Relaxed structures from a DFT study of an O vacancy near the interface of amorphous HfO2 on amorphous InGaZn4O7

They can include metastable forms and reference structures, such as a clean host or a free molecule. Learned potentials proposed many of the starting structures, and made any amorphous part.

A reaction's end (Ga11H2Hf40In11O156Zn44, charge +2), relaxed in HSE06:
264
Lattice="11 0 0 0 11 0 0 0 26.5684" pbc="T T T"
O 4.426 8.629 0.048
O 2.977 6.477 0.593
O 10.968 7.137 0.553
In 1.473 2.567 0.838
O 6.785 8.99 0.893
O 9.716 9.513 0.909
Zn 0.123 10.842 1.026
Zn 7.328 7.119 1.093
O 1.89 10.027 1.247
O 6.158 5.564 1.306
Zn 2.859 8.402 1.297
Zn 5.883 1.823 1.44
O 5.17 0 1.492
O 1.308 4.522 1.454
In 7.979 10.532 1.568
Zn 4.387 5.998 1.927
O 10.841 1.617 2.005
Zn 3.312 0.092 2.097
Zn 10.151 7.913 2.191
O 7.782 1.45 2.283
Zn 5.532 9.194 2.45
O 2.598 1.876 2.46
O 5.335 3.269 2.582
O 8.853 4.13 2.678
Zn 6.875 4.377 2.699
Ga 9.271 2.374 2.752
O 8.404 7.237 2.783
O 4.216 7.852 2.757
Zn 1.441 5.194 3.22
O 3.419 5.478 3.615
O 7.026 9.962 3.573
Zn 0.95 1.848 3.703
In 3.687 3.227 3.737
O 0.066 6.496 3.681
O 10.228 9.158 3.95
O 3.94 10.559 3.964
In 8.997 5.687 4.124
Zn 5.733 0.21 4.396
O 1.685 3.536 4.427
Ga 3.671 7.167 4.438
Zn 8.155 8.619 4.376
O 9.905 1.87 4.489
O 7.038 4.859 4.627
O 2.162 8.333 4.601
Zn 10.058 10.937 4.709
Ga 0.37 7.929 4.8
O 4.959 2.067 5.035
O 1.236 0.306 5.072
Ga 2.695 10.041 5.147
Zn 6.296 3.36 5.499
O 8.203 7.174 5.67
O 5.001 7.415 5.656
Zn 0.936 4.615 5.927
O 9.947 4.916 5.866
Zn 6.447 6.14 6.05
Zn 9.474 3.02 6.091
O 8.856 10.481 6.156
O 5.96 10.856 6.399
O 2.173 5.971 6.467
Ga 1.131 1.314 6.638
O 10.988 7.904 6.588
Zn 4.601 1.291 6.763
O 7.688 2.413 6.791
Zn 5.293 8.988 6.754
O 0.353 2.921 6.938
O 5.31 4.518 6.912
O 3.285 9.585 6.859
Ga 7.611 0.509 6.997
In 9.387 6.516 7.31
Zn 10.078 9.525 7.327
O 2.792 1.161 7.415
Zn 3.631 5.248 7.484
O 0.176 0.16 7.727
Zn 1.795 7.472 7.676
O 7.599 5.478 8.025
In 6.533 3.627 8.43
O 6.258 8.328 8.363
Ga 2.561 10.411 8.42
O 5.173 2.002 8.526
Zn 0.589 3.859 8.71
O 10.665 5.579 8.729
O 9.287 8.362 8.734
O 7.617 0.226 8.822
O 3.453 6.845 8.897
O 1.459 8.976 8.899
O 2.545 4.103 8.969
Zn 3.262 2.321 9.182
Ga 0.17 0.88 9.426
Zn 4.567 8.313 9.464
Zn 5.668 0.485 9.585
In 6.692 6.413 9.614
O 4.109 10.212 9.611
O 1.98 0.739 9.798
O 10.641 2.549 9.802
In 7.59 9.296 9.829
O 5.31 4.852 10.062
In 10.81 8.856 10.208
O 7.295 3.082 10.439
O 10.122 10.806 10.421
Zn 8.094 1.293 10.533
In 3.281 5.473 10.458
Ga 10.241 5.862 10.463
O 8.397 6.074 10.884
O 6.018 7.928 10.858
O 3.975 2.065 11.106
O 0.434 7.113 11.108
O 6.699 10.935 11.167
In 3.212 0.009 11.402
Zn 5.52 3.327 11.392
O 8.852 8.843 11.481
Zn 8.392 4.221 11.625
O 10.396 4.494 11.702
Zn 10.71 2.551 11.756
O 1.671 9.791 12.022
O 2.242 4.652 12.124
O 3.697 6.854 12.125
Zn 2.022 7.912 12.118
O 9.033 1.536 12.308
Zn 2.624 2.76 12.303
Zn 9.387 10.558 12.252
H 4.759 9.47 12.36
Zn 8.297 7.33 12.523
Ga 5.147 7.926 12.601
O 1.03 1.761 12.922
Zn 6.185 10.806 13.047
Zn 0.487 5.457 13.068
O 5.128 4.03 13.198
O 4.102 0.47 13.37
O 6.553 7.031 13.439
O 8.186 4.08 13.56
Zn 3.516 5.174 13.574
Zn 1.013 10.785 13.708
O 6.531 1.658 13.83
O 1.367 7.15 13.777
Ga 8.273 2.257 13.887
O 9.568 6.615 13.857
O 10.18 9.941 13.899
H 3.507 10.895 13.892
Zn 6.511 5.079 13.979
O 3.009 2.892 14.283
O 7.109 9.64 14.303
Zn 10.692 8.098 14.362
O 10.953 4.225 14.614
O 4.514 8.175 14.661
Hf 4.87 2.302 14.781
O 2.336 9.819 14.917
Hf 1.146 2.64 14.959
O 9.31 1.52 15.2
Hf 9.296 5.214 15.333
O 3.088 5.718 15.412
Hf 2.56 7.683 15.363
Hf 8.724 10.337 15.405
Hf 6.548 7.833 15.51
O 0.906 0.824 15.563
O 7.29 5.882 15.613
Zn 4.247 9.961 15.695
O 5.122 3.81 16.046
O 8.464 8.347 16.101
O 4.768 0.81 16.163
O 8.204 3.75 16.245
O 0.685 8.032 16.157
O 7.551 0.492 16.582
O 1.899 3.278 16.73
O 10.216 9.994 16.674
O 5.779 9.216 16.885
Hf 1.279 10.28 16.851
O 5.457 6.648 17.031
O 9.859 6.039 17.059
O 3.009 8.844 17.11
Hf 3.39 4.646 17.161
Hf 8.766 2.084 17.267
Hf 6.659 4.747 17.416
Hf 10.129 8.02 17.504
Hf 5.93 0.18 17.798
O 1.97 0.692 18.031
O 10.303 3.525 18.035
Hf 4.496 7.918 18.227
O 10.215 1.044 18.301
O 3.005 6.302 18.268
O 7.284 2.9 18.368
Hf 0.953 2.306 18.49
O 4.919 4.311 18.492
O 7.758 5.843 18.723
O 0.408 9.357 18.657
O 8.78 8.706 18.91
O 7.571 0.369 19.049
O 4.836 9.895 19
O 2.37 3.862 19.113
O 5.118 1.521 19.223
Hf 9.639 5.131 19.175
O 0.257 6.782 19.225
Hf 9.415 10.636 19.607
O 5.688 7.439 19.833
Hf 4.224 3.265 20.099
Hf 1.849 5.698 20.077
Hf 7.719 7.718 20.312
Hf 7.285 2.055 20.407
O 8.736 3.673 20.394
Hf 1.143 8.846 20.414
O 0.727 2.018 20.487
Hf 4.41 0.003 20.591
O 2.796 7.588 20.572
O 2.454 10.355 20.61
O 0.027 4.68 20.708
O 9.07 1.175 20.864
O 9.036 6.422 20.924
O 5.927 3.487 21.091
O 10.934 10.389 21.062
O 3.398 1.705 21.205
O 3.538 4.962 21.183
O 8.416 9.546 21.282
O 6.214 0.547 21.43
Hf 10.136 2.786 21.547
Hf 4.739 7.433 21.681
Hf 1.638 0.77 21.892
O 4.764 9.481 21.905
O 0.008 8.011 22.044
O 6.762 8.019 22.15
O 1.426 5.963 22.294
Hf 10.23 5.935 22.489
O 7.8 2.554 22.639
O 5.757 5.931 22.618
Hf 6.66 10.067 22.719
O 10.871 1.186 22.936
O 1.703 3.2 22.899
Hf 9.959 9.903 22.877
Hf 6.541 4.116 22.985
O 1.611 9.754 23.045
Hf 2.91 4.64 23.121
O 10.312 3.989 23.182
O 3.593 7.363 23.347
O 8.29 5.523 23.43
Hf 1.564 7.725 23.474
O 8.337 10.921 23.548
O 4.616 3.514 23.615
O 2.385 0.996 23.827
O 8.893 8.296 23.777
Hf 7.155 7.118 24.101
O 5.761 0.619 24.218
Hf 0.54 2.476 24.506
O 10.971 6.749 24.471
O 6.125 8.93 24.478
Hf 7.763 1.532 24.637
O 2.453 5.716 24.794
O 10.791 9.727 24.793
Hf 4.082 1.912 24.858
Zn 9.155 4.164 24.889
O 7.202 3.603 24.954
O 9.553 2.133 25.083
Hf 1.869 10.445 25.083
O 5.639 6.131 25.222
O 2.147 8.408 25.296
Hf 3.943 7.157 25.424
O 2.416 2.963 25.565
O 0.004 4.133 25.725
Hf 9.873 8.134 25.661
O 3.71 0.065 25.76
O 8.212 7.04 25.909
O 0.825 0.949 26.049
Hf 5.597 10.211 26.035
O 7.324 0.396 26.288
Zn 5.935 4.422 26.256
O 5.14 2.626 26.367
Hf 1.107 5.675 26.376

A reaction's end (Ga11H2Hf40In11O156Zn44, charge +2), relaxed in HSE06:
264
Lattice="11 0 0 0 11 0 0 0 26.5684" pbc="T T T"
O 4.424 8.624 0.082
O 10.963 7.129 0.539
O 2.973 6.489 0.614
In 1.487 2.541 0.846
O 6.795 8.994 0.894
O 9.733 9.512 0.882
Zn 0.169 10.815 1.039
Zn 7.336 7.119 1.085
O 6.166 5.563 1.302
Zn 2.869 8.4 1.341
Zn 5.887 1.817 1.435
O 1.881 9.995 1.446
O 1.315 4.504 1.462
In 8 10.538 1.543
O 5.162 10.999 1.496
Zn 4.405 6.019 1.939
O 10.864 1.611 2.008
Zn 3.325 0.085 2.171
Zn 10.171 7.923 2.177
O 7.808 1.455 2.259
O 2.617 1.883 2.482
Zn 5.553 9.201 2.457
O 5.362 3.26 2.593
Ga 9.292 2.38 2.741
O 8.87 4.136 2.683
Zn 6.893 4.383 2.696
O 8.423 7.245 2.774
O 4.253 7.852 2.801
Zn 1.466 5.201 3.219
O 3.443 5.484 3.629
O 7.048 9.982 3.572
Zn 0.969 1.859 3.714
In 3.711 3.236 3.746
O 0.091 6.514 3.676
O 10.237 9.175 3.948
O 3.975 10.57 4.027
In 9.018 5.701 4.119
Zn 5.769 0.214 4.426
O 1.706 3.549 4.44
Zn 8.175 8.63 4.357
O 9.925 1.888 4.485
Ga 3.687 7.167 4.478
O 7.055 4.885 4.626
O 2.186 8.35 4.636
Zn 10.069 10.954 4.706
Ga 0.388 7.951 4.793
O 1.258 0.319 5.095
O 4.988 2.079 5.05
Ga 2.714 10.053 5.191
Zn 6.319 3.382 5.497
O 8.221 7.201 5.668
O 5.009 7.426 5.717
Zn 0.963 4.649 5.928
O 9.968 4.945 5.87
Zn 9.497 3.044 6.082
Zn 6.474 6.157 6.062
O 8.87 10.523 6.164
O 2.205 6.024 6.432
O 5.978 10.868 6.44
O 0.008 7.937 6.588
Ga 1.151 1.336 6.651
Zn 4.626 1.322 6.781
O 7.707 2.455 6.795
Zn 5.302 9.007 6.802
O 0.374 2.948 6.937
O 5.314 4.532 6.907
O 3.287 9.584 6.918
Ga 7.632 0.554 7.01
In 9.397 6.551 7.311
Zn 10.099 9.558 7.317
O 2.814 1.177 7.436
Zn 3.651 5.301 7.462
Zn 1.855 7.564 7.627
O 0.179 0.196 7.736
O 7.571 5.561 8.032
In 6.538 3.688 8.438
O 5.188 2.046 8.543
O 6.253 8.386 8.48
Ga 2.579 10.459 8.481
Zn 0.563 3.881 8.708
O 10.636 5.595 8.738
O 9.298 8.405 8.728
O 7.634 0.292 8.835
O 2.524 4.147 8.939
O 3.459 6.894 8.883
O 1.474 9.018 8.915
Zn 3.263 2.375 9.162
Ga 0.155 0.913 9.431
Zn 4.521 8.369 9.525
Zn 5.668 0.53 9.613
In 6.677 6.495 9.65
O 4.098 10.279 9.702
O 1.963 0.807 9.821
O 10.594 2.576 9.798
In 7.644 9.374 9.84
O 5.3 4.926 10.057
In 10.826 8.88 10.202
In 3.241 5.503 10.428
O 10.112 10.822 10.416
Zn 8.113 1.364 10.541
O 7.29 3.141 10.454
Ga 10.227 5.891 10.47
O 8.381 6.12 10.896
O 5.932 7.975 10.989
O 3.949 2.184 11.089
O 0.425 7.141 11.113
O 6.734 10.965 11.172
Zn 5.512 3.408 11.383
In 3.162 0.188 11.504
O 8.856 8.854 11.487
Zn 8.369 4.274 11.663
O 10.375 4.525 11.709
Zn 10.701 2.588 11.752
H 4.786 9.415 11.78
O 1.698 9.831 12.03
O 2.193 4.698 12.101
O 3.647 6.851 12.088
Zn 1.996 7.948 12.152
O 9.049 1.564 12.332
Zn 2.57 2.833 12.274
Zn 9.399 10.583 12.251
H 4.44 9.543 12.447
Zn 8.353 7.347 12.565
Ga 5.182 7.621 12.69
O 1.034 1.764 12.89
Zn 0.449 5.489 13.098
Zn 6.321 10.98 13.072
O 5.128 4.062 13.19
O 4.326 0.439 13.326
O 6.644 6.905 13.493
O 8.237 4.123 13.597
Zn 3.456 5.106 13.591
Zn 1.033 10.77 13.724
O 1.387 7.148 13.792
O 6.64 1.765 13.901
O 9.608 6.616 13.898
O 10.199 9.933 13.872
Ga 8.384 2.315 13.956
Zn 6.524 4.976 14.125
O 2.997 2.913 14.248
O 7.163 9.642 14.239
Zn 10.734 8.108 14.394
O 4.561 8.264 14.441
O 10.95 4.216 14.628
Hf 4.876 2.285 14.713
O 2.235 9.697 14.936
Zn 4.118 10.257 14.929
Hf 1.143 2.621 14.955
O 9.42 1.52 15.236
Hf 9.319 5.218 15.39
O 3.113 5.717 15.393
Hf 2.553 7.679 15.43
Hf 8.763 10.327 15.38
O 1.019 0.793 15.545
Hf 6.568 7.852 15.529
O 7.334 5.892 15.696
O 5.149 3.8 16.002
O 4.748 0.786 16.085
O 8.474 8.355 16.096
O 8.217 3.714 16.231
O 0.683 7.872 16.188
O 7.543 0.489 16.503
O 10.293 9.94 16.592
O 1.882 3.287 16.715
O 5.381 6.652 16.936
O 5.799 9.182 16.873
Hf 1.338 10.275 16.897
Hf 3.391 4.647 17.141
O 9.845 6.021 17.15
O 2.948 8.799 17.163
Hf 8.747 2.043 17.294
Hf 6.655 4.724 17.418
Hf 10.142 8.021 17.52
Hf 5.887 0.131 17.685
O 1.994 0.721 18.043
O 10.273 3.502 18.069
Hf 4.505 7.957 18.175
O 10.232 1.007 18.264
O 2.987 6.273 18.255
O 7.287 2.942 18.375
Hf 0.945 2.319 18.491
O 4.909 4.298 18.468
O 7.707 5.846 18.747
O 0.362 9.404 18.656
O 7.592 0.419 18.945
O 8.751 8.708 18.888
O 4.838 9.894 18.964
O 2.361 3.845 19.109
O 5.115 1.51 19.18
Hf 9.586 5.113 19.202
O 0.301 6.88 19.29
Hf 9.406 10.627 19.587
O 5.665 7.442 19.812
Hf 4.211 3.245 20.076
Hf 1.86 5.699 20.063
Hf 7.691 7.713 20.294
Hf 7.257 2.038 20.375
O 8.7 3.674 20.413
Hf 1.112 8.797 20.394
O 0.705 2.016 20.484
Hf 4.392 10.993 20.544
O 2.788 7.578 20.579
O 2.437 10.33 20.552
O 0.009 4.685 20.694
O 9.05 1.167 20.835
O 9.028 6.43 20.913
O 5.907 3.461 21.084
O 10.921 10.371 21.053
O 3.375 1.688 21.169
O 3.543 4.965 21.16
O 8.396 9.542 21.256
O 6.203 0.525 21.389
Hf 10.109 2.768 21.549
Hf 4.719 7.426 21.66
Hf 1.625 0.731 21.848
O 4.736 9.477 21.883
O 6.74 8.021 22.14
O 10.986 8.013 22.055
O 1.417 5.968 22.29
Hf 10.23 5.926 22.476
O 7.798 2.534 22.632
O 5.752 5.919 22.602
Hf 6.615 10.068 22.717
Hf 9.916 9.885 22.848
O 10.876 1.186 22.92
O 1.725 3.256 22.939
Hf 6.543 4.106 22.967
O 1.661 9.742 22.999
Hf 2.942 4.685 23.118
O 10.308 3.978 23.173
O 3.58 7.312 23.336
O 8.283 5.518 23.415
Hf 1.552 7.725 23.468
O 8.31 10.91 23.533
O 4.624 3.514 23.617
O 2.386 1.012 23.781
O 8.864 8.292 23.769
Hf 7.136 7.108 24.084
O 5.748 0.607 24.2
Hf 0.554 2.479 24.493
O 10.963 6.74 24.461
O 6.081 8.913 24.477
Hf 7.762 1.528 24.627
O 10.808 9.689 24.732
Hf 4.079 1.912 24.848
O 2.455 5.71 24.822
O 7.204 3.6 24.942
Zn 9.157 4.154 24.881
Hf 1.869 10.452 25.003
O 9.556 2.119 25.065
O 5.624 6.126 25.217
O 2.166 8.428 25.278
Hf 3.934 7.166 25.434
O 2.416 2.932 25.587
Hf 9.867 8.122 25.641
O 3.692 0.05 25.74
O 0.004 4.122 25.723
O 8.204 7.032 25.895
O 0.836 0.909 26.037
Hf 5.58 10.204 26.04
Zn 5.934 4.419 26.246
O 7.309 0.39 26.275
O 5.146 2.616 26.358
Hf 1.107 5.658 26.389

A reaction's end (Ga11H2Hf40In11O156Zn44, charge +2), relaxed in r2SCAN:
264
Lattice="11 0 0 0 11 0 0 0 26.5684" pbc="T T T"
O 4.382 8.601 0.129
O 10.913 7.13 0.563
O 2.928 6.485 0.655
In 1.505 2.526 0.833
O 6.75 8.985 0.938
O 9.707 9.518 0.879
Zn 7.313 7.126 1.127
Zn 0.162 10.799 1.053
O 6.154 5.562 1.316
Zn 5.878 1.805 1.456
O 1.298 4.481 1.478
Zn 2.85 8.379 1.45
O 1.846 9.969 1.533
O 5.154 10.988 1.532
In 7.976 10.53 1.59
O 10.866 1.597 2.003
Zn 4.405 6.027 1.975
Zn 3.316 0.061 2.182
Zn 10.149 7.952 2.194
O 7.796 1.465 2.288
O 2.632 1.872 2.473
Zn 5.521 9.167 2.54
O 5.398 3.254 2.611
Ga 9.3 2.381 2.748
O 8.895 4.146 2.665
Zn 6.922 4.381 2.694
O 8.406 7.269 2.792
O 4.227 7.813 2.882
Zn 1.46 5.183 3.228
O 3.44 5.432 3.619
O 7.041 9.98 3.598
Zn 0.976 1.845 3.703
O 0.103 6.521 3.657
In 3.726 3.225 3.754
O 10.23 9.187 3.934
O 4 10.576 4.031
In 9.041 5.717 4.123
Zn 5.791 0.245 4.421
O 1.707 3.527 4.446
Zn 8.182 8.676 4.437
O 9.939 1.89 4.498
O 7.092 4.884 4.629
Ga 3.609 7.065 4.603
O 2.179 8.368 4.597
Zn 10.093 10.959 4.721
Ga 0.39 7.97 4.773
O 1.266 0.311 5.082
O 5.022 2.059 5.052
Ga 2.73 10.046 5.179
Zn 6.36 3.365 5.465
O 8.252 7.209 5.683
O 5.025 7.386 5.748
Zn 1.025 4.691 5.915
O 10.028 4.966 5.874
Zn 9.537 3.068 6.09
Zn 6.517 6.147 6.085
O 8.868 10.441 6.14
O 2.35 6.104 6.253
O 5.993 10.848 6.441
Ga 1.171 1.356 6.627
O 0.071 7.944 6.582
Zn 4.665 1.316 6.788
O 7.747 2.436 6.772
Zn 5.346 8.988 6.774
O 0.429 2.988 6.92
O 5.345 4.504 6.874
O 3.278 9.514 6.911
Ga 7.666 0.525 6.996
In 9.445 6.575 7.332
Zn 10.157 9.561 7.344
O 2.839 1.149 7.408
Zn 3.708 5.328 7.411
Zn 1.966 7.681 7.527
O 0.114 0.27 7.693
O 7.604 5.556 8.002
In 6.579 3.671 8.416
O 6.303 8.383 8.448
O 5.205 2.038 8.543
Ga 2.619 10.476 8.473
Zn 0.596 3.883 8.697
O 10.699 5.601 8.737
O 9.364 8.404 8.749
O 7.658 0.297 8.827
O 2.567 4.168 8.836
O 3.482 6.931 8.804
O 1.462 9.076 8.87
Zn 3.284 2.393 9.148
Ga 0.146 0.937 9.408
Zn 4.571 8.386 9.483
Zn 5.696 0.543 9.643
In 6.718 6.497 9.64
O 4.117 10.287 9.692
O 1.964 0.835 9.799
O 10.601 2.609 9.79
In 7.697 9.375 9.841
O 5.32 4.929 10.026
In 10.912 8.914 10.276
O 7.326 3.128 10.437
In 3.244 5.534 10.353
O 10.099 10.856 10.409
Zn 8.166 1.349 10.538
Ga 10.291 5.896 10.475
O 8.431 6.12 10.882
O 5.959 8.004 10.966
O 3.975 2.183 11.065
O 0.505 7.125 11.13
O 6.766 10.963 11.181
Zn 5.545 3.402 11.346
In 3.134 0.198 11.504
O 8.922 8.86 11.503
Zn 8.411 4.262 11.636
Zn 10.738 2.586 11.748
O 10.415 4.523 11.718
H 4.671 9.379 11.746
O 2.213 4.677 12.006
O 1.657 9.784 11.973
O 3.696 6.838 12.067
Zn 2.041 7.927 12.249
O 9.086 1.563 12.343
Zn 2.595 2.829 12.263
Zn 9.419 10.595 12.278
H 4.385 9.532 12.434
Zn 8.419 7.347 12.557
Ga 5.222 7.652 12.682
O 1.068 1.712 12.854
Zn 0.504 5.47 13.1
Zn 6.337 10.956 13.081
O 5.153 4.031 13.154
O 4.329 0.401 13.321
Zn 3.517 5.18 13.419
O 6.7 6.906 13.439
O 8.264 4.111 13.565
Zn 1.069 10.707 13.728
O 1.446 7.064 13.849
O 6.664 1.744 13.901
O 9.649 6.623 13.896
O 10.234 9.906 13.886
Ga 8.41 2.306 13.969
Zn 6.546 4.98 14.041
O 3.001 2.868 14.232
O 7.235 9.643 14.221
Zn 10.824 8.088 14.401
O 4.637 8.259 14.449
O 10.966 4.18 14.598
Hf 4.884 2.272 14.684
Hf 1.151 2.579 14.936
O 2.197 9.558 14.918
Zn 4.054 10.203 14.931
O 9.486 1.522 15.246
O 3.209 5.625 15.222
Hf 9.335 5.196 15.346
Hf 8.818 10.318 15.394
O 1.097 0.742 15.523
Hf 6.624 7.854 15.485
O 7.352 5.868 15.614
Hf 2.569 7.546 15.626
O 5.145 3.772 16.009
O 4.722 0.775 16.058
O 8.505 8.353 16.112
O 8.207 3.694 16.194
O 0.687 7.774 16.233
O 7.557 0.5 16.479
O 10.338 9.913 16.629
O 1.848 3.285 16.712
O 5.552 6.707 16.93
O 5.859 9.221 16.86
Hf 1.383 10.28 16.929
Hf 3.379 4.654 17
O 9.774 5.995 17.122
O 3.058 9.019 17.133
Hf 8.724 2.058 17.297
Hf 6.642 4.777 17.368
Hf 10.146 7.977 17.537
Hf 5.878 0.166 17.647
O 3.007 6.539 17.607
O 1.961 0.763 18.092
O 10.223 3.514 18.108
Hf 4.58 8.033 18.089
O 10.213 1.005 18.277
O 7.249 2.987 18.356
O 4.836 4.442 18.443
Hf 0.903 2.361 18.518
O 0.465 9.286 18.673
O 7.677 5.882 18.753
O 7.563 0.46 18.928
O 8.767 8.711 18.919
O 4.87 9.95 18.973
O 2.263 3.993 19.128
O 5.108 1.582 19.172
Hf 9.539 5.139 19.204
O 0.182 6.68 19.235
Hf 9.351 10.65 19.601
O 5.589 7.45 19.802
Hf 4.175 3.338 20.043
Hf 7.195 2.076 20.342
Hf 1.639 5.624 20.288
Hf 7.634 7.72 20.287
O 8.618 3.683 20.432
Hf 4.372 0.062 20.53
O 0.602 2.076 20.508
Hf 1.14 8.875 20.47
O 2.686 7.491 20.572
O 2.418 10.399 20.593
O 10.868 4.684 20.833
O 8.968 1.171 20.859
O 8.928 6.44 20.97
O 3.314 1.777 21.097
O 5.856 3.496 21.092
O 10.862 10.401 21.053
O 3.456 4.935 21.253
O 8.316 9.56 21.268
O 6.155 0.573 21.413
Hf 9.98 2.784 21.62
Hf 4.655 7.41 21.662
O 4.693 9.486 21.843
Hf 1.582 0.839 21.855
O 10.958 7.963 22.039
O 6.677 8.015 22.148
O 1.342 5.888 22.39
O 5.7 5.914 22.612
Hf 10.082 5.961 22.584
O 7.789 2.559 22.668
Hf 6.565 10.066 22.697
O 1.624 3.142 22.895
Hf 9.885 9.873 22.855
O 10.821 1.158 22.975
Hf 6.487 4.1 22.996
O 1.566 9.695 22.97
Hf 2.856 4.568 23.196
O 10.227 3.976 23.27
O 3.539 7.35 23.357
O 8.196 5.493 23.474
Hf 1.507 7.688 23.493
O 4.579 3.475 23.634
O 8.267 10.879 23.561
O 2.466 0.934 23.731
O 8.861 8.211 23.731
Hf 7.059 7.115 24.099
O 5.702 0.615 24.223
Hf 0.448 2.482 24.536
O 10.915 6.726 24.514
O 6.049 8.927 24.493
Hf 7.712 1.498 24.658
O 10.748 9.692 24.745
O 2.405 5.7 24.847
Hf 4.066 1.861 24.87
O 7.139 3.573 24.992
Zn 9.074 4.136 24.974
Hf 1.832 10.437 24.966
O 9.495 2.088 25.147
O 5.566 6.108 25.232
O 2.115 8.431 25.295
O 2.356 2.948 25.505
Hf 3.879 7.158 25.469
Hf 9.817 8.125 25.669
O 3.637 0.025 25.795
O 10.932 4.119 25.781
O 8.136 7.062 25.91
O 0.824 0.895 26.027
Hf 5.536 10.178 26.092
O 7.261 0.381 26.31
Zn 5.875 4.405 26.29
O 5.062 2.613 26.411
Hf 1.059 5.659 26.43
